Relaxed surfaces of ScIr3 (Pm-3m)

Miller indices refer to the conventional cell with roughly a = 3.9 Å. A slab's termination, or an adsorbate's site, needn't be the most stable one. Unless it was free, the lattice is the bulk crystal's, which may come from another functional.

A (111) slab (12 Ir and 4 Sc atoms), relaxed in RPBE:
16
Lattice="5.6063 0 0 2.8031 4.8552 0 0 0 21.7662" pbc="T T F"
Sc 0 0 7.402
Ir 4.218 2.435 7.536
Ir 6.994 2.435 7.536
Ir 5.606 4.84 7.536
Ir 1.387 0.801 9.751
Ir 4.219 0.801 9.751
Sc 5.606 3.237 9.764
Ir 2.803 3.254 9.751
Sc 2.803 1.618 12.002
Ir 5.606 1.602 12.015
Ir 4.19 4.054 12.015
Ir 7.022 4.054 12.015
Ir 2.803 0.016 14.23
Ir 1.415 2.42 14.23
Ir 4.191 2.42 14.23
Sc 0 0 14.364

A (111) slab with N added as an adsorbate (12 Ir, 1 N and 4 Sc atoms), relaxed in RPBE with the first 8 atoms held:
17
Lattice="5.6063 0 0 2.8031 4.8552 0 0 0 21.7662" pbc="T T F"
Sc 0 0 6.152
Ir 4.218 2.435 6.286
Ir 6.994 2.435 6.286
Ir 5.606 4.84 6.286
Ir 1.387 0.801 8.501
Ir 4.219 0.801 8.501
Sc 5.606 3.237 8.514
Ir 2.803 3.254 8.501
Sc 2.803 1.618 10.779
Ir 5.606 1.599 10.756
Ir 4.188 4.056 10.756
Ir 7.025 4.056 10.756
Sc 0 0 13.017
Ir 4.243 2.45 13.042
Ir 6.97 2.45 13.043
Ir 5.606 4.811 13.043
N 2.803 1.618 14.07

A (111) slab with N added as an adsorbate (12 Ir, 1 N and 4 Sc atoms), relaxed in RPBE with the first 8 atoms held:
17
Lattice="5.6063 0 0 2.8031 4.8552 0 0 0 21.7662" pbc="T T F"
Sc 0 0 6.152
Ir 4.218 2.435 6.286
Ir 6.994 2.435 6.286
Ir 5.606 4.84 6.286
Ir 1.387 0.801 8.501
Ir 4.219 0.801 8.501
Sc 5.606 3.237 8.514
Ir 2.803 3.254 8.501
Sc 2.803 1.618 10.726
Ir 5.606 1.612 10.751
Ir 4.199 4.049 10.751
Ir 7.014 4.049 10.751
Sc 0 0 13.028
Ir 2.803 0.036 13.101
Ir 1.433 2.41 13.101
Ir 4.174 2.41 13.101
N 5.606 3.237 14.19

A (111) slab with O added as an adsorbate (12 Ir, 1 O and 4 Sc atoms), relaxed in RPBE with the first 8 atoms held:
17
Lattice="5.6063 0 0 2.8031 4.8552 0 0 0 21.7662" pbc="T T F"
Sc 0 0 6.152
Ir 4.218 2.435 6.286
Ir 6.994 2.435 6.286
Ir 5.606 4.84 6.286
Ir 1.387 0.801 8.501
Ir 4.219 0.801 8.501
Sc 5.606 3.237 8.514
Ir 2.803 3.254 8.501
Sc 2.833 1.602 10.755
Ir 5.625 1.592 10.763
Ir 7.04 4.043 10.763
Ir 4.181 4.06 10.786
Ir 1.473 2.386 12.924
Ir 4.299 2.48 13.044
Ir 5.607 4.749 13.044
Sc 2.818 4.845 13.229
O 4.093 0.875 14.285

A (111) slab with O added as an adsorbate (12 Ir, 1 O and 4 Sc atoms), relaxed in RPBE with the first 8 atoms held:
17
Lattice="5.6063 0 0 2.8031 4.8552 0 0 0 21.7662" pbc="T T F"
Sc 0 0 6.152
Ir 4.218 2.435 6.286
Ir 6.994 2.435 6.286
Ir 5.606 4.84 6.286
Ir 1.387 0.801 8.501
Ir 4.219 0.801 8.501
Sc 5.606 3.237 8.514
Ir 2.803 3.254 8.501
Sc 2.79 1.626 10.747
Ir 4.196 4.051 10.735
Ir 5.59 1.612 10.782
Ir 7.005 4.064 10.782
Ir 1.431 2.411 12.911
Ir 2.914 0.055 13.04
Ir 4.212 2.304 13.04
Sc 2.869 4.817 13.215
O 4.375 3.948 14.269
